Relaxed structures: Fm-3m Pd(100) on Pm-3m KMgF3(100)

2 cells of Pd(100) on 1 of KMgF3(100), with [010] along [010]; the film is strained by +1.4% and +1.4% in the plane and −2.1% along its normal. The learned potential PET-MAD placed the film on the substrate, for up to three pairs of terminations. DFT then relaxed up to 6 Å on each side of the interface, with the rest of the substrate held and the rest of the film rigid, and the same atoms of each slab alone.

The interface (F15K5Mg5Pd12), relaxed in r2SCAN+rVV10:
37
Lattice="3.95 0 0 0 3.95 0 0 0 43.2" pbc="T T F"
F 1.971 1.975 6.722
K 3.949 3.949 6.797
F 1.974 0 8.717
Mg 1.972 1.975 8.701
F 3.948 1.975 8.716
F 1.973 1.975 10.694
K 3.947 3.946 10.706
F 1.975 0 12.68
F 0 1.975 12.68
Mg 1.975 1.975 12.68
K 0 0 14.655
F 1.975 1.975 14.655
F 1.975 0 16.63
F 0 1.975 16.63
Mg 1.975 1.975 16.63
K 0 0 18.605
F 1.975 1.975 18.605
F 1.975 0 20.59
Mg 1.975 1.975 20.587
F 3.949 1.975 20.59
K 3.948 0 22.588
F 1.974 1.976 22.57
F 1.972 0.001 24.531
Mg 1.973 1.976 24.538
F 3.948 1.977 24.531
Pd 1.916 0.021 27.053
Pd 3.889 1.996 27.053
Pd 3.895 0.018 28.959
Pd 1.921 1.993 28.967
Pd 1.922 0.017 30.842
Pd 3.897 1.992 30.842
Pd 3.897 0.017 32.727
Pd 1.921 1.992 32.727
Pd 1.922 0.017 34.613
Pd 3.897 1.992 34.613
Pd 3.896 0.016 36.49
Pd 1.921 1.991 36.49

The strained slab of Fm-3m Pd(100) alone (Pd12), relaxed in r2SCAN+rVV10:
12
Lattice="3.95 0 0 0 3.95 0 0 0 23.04" pbc="T T F"
Pd 1.915 0.017 6.818
Pd 3.892 1.992 6.818
Pd 3.891 0.017 8.706
Pd 1.916 1.992 8.706
Pd 1.916 0.017 10.585
Pd 3.891 1.992 10.585
Pd 3.892 0.017 12.464
Pd 1.917 1.992 12.464
Pd 1.917 0.017 14.351
Pd 3.892 1.992 14.351
Pd 3.891 0.016 16.227
Pd 1.917 1.991 16.227

The interface (F15K5Mg5Pd12), relaxed in r2SCAN+rVV10:
37
Lattice="3.95 0 0 0 3.95 0 0 0 43.2" pbc="T T F"
F 3.947 1.976 6.574
F 1.966 3.95 6.574
Mg 1.971 1.976 6.684
F 1.974 1.975 8.623
K 3.947 3.949 8.568
F 1.971 0.001 10.596
Mg 1.976 1.976 10.604
F 3.948 1.975 10.595
K 0 0 12.584
F 1.975 1.975 12.584
F 1.975 0 14.559
F 0 1.975 14.559
Mg 1.975 1.975 14.559
K 0 0 16.534
F 1.975 1.975 16.534
F 1.975 0 18.509
F 0 1.975 18.509
Mg 1.975 1.975 18.509
K 0 0 20.484
F 1.976 1.976 20.495
F 1.976 0.001 22.461
F 0.001 1.976 22.461
Mg 1.976 1.976 22.495
K 0.004 3.95 24.338
F 1.975 1.977 24.486
Pd 1.965 1.993 27.059
Pd 3.939 0.018 27.291
Pd 1.964 0.017 29.088
Pd 3.939 1.993 29.088
Pd 3.939 0.018 30.953
Pd 1.964 1.992 30.985
Pd 1.964 0.018 32.854
Pd 3.939 1.992 32.854
Pd 3.939 0.017 34.741
Pd 1.964 1.992 34.741
Pd 1.963 0.017 36.617
Pd 3.938 1.992 36.617
